Relaxed structures: Fm-3m GeTe(100) on R-3m KHoS2(10-14)

2 cells of GeTe(100) on 1 of KHoS2(10-14), with [011] along [1-210]; the film is strained by +2.5% and −4.9% in the plane and +0.2% along its normal. The learned potential PET-MAD placed the film on the substrate, for up to three pairs of terminations. DFT then relaxed up to 6 Å on each side of the interface, with the rest of the substrate held and the rest of the film rigid, and the same atoms of each slab alone.

The strained slab of Fm-3m GeTe(100) alone (16 Ge and 16 Te atoms), relaxed in r2SCAN+rVV10:
32
Lattice="3.9996 0 0 0 8.6145 0 0 0 34.56" pbc="T T F"
Te 3.995 4.123 6.819
Te 3.995 8.432 6.819
Ge 1.995 2.238 7.081
Ge 1.995 6.546 7.08
Ge 3.994 0.027 9.667
Ge 3.994 4.334 9.666
Te 1.995 1.989 9.825
Te 1.995 6.296 9.825
Ge 1.997 2.029 12.819
Te 3.997 4.183 12.819
Ge 1.997 6.337 12.819
Te 3.997 8.49 12.819
Te 1.997 2.029 15.797
Ge 3.997 4.183 15.797
Te 1.997 6.337 15.797
Ge 3.997 8.49 15.797
Ge 1.997 2.029 18.774
Te 3.997 4.183 18.774
Ge 1.997 6.337 18.774
Te 3.997 8.49 18.774
Te 1.997 2.029 21.752
Ge 3.997 4.183 21.752
Te 1.997 6.337 21.752
Ge 3.997 8.49 21.752
Te 3.999 4.084 24.753
Te 3.999 8.392 24.753
Ge 1.996 2.132 24.853
Ge 1.996 6.439 24.853
Ge 3.996 0.053 27.54
Ge 3.996 4.361 27.54
Te 1.997 1.901 27.722
Te 1.997 6.208 27.722
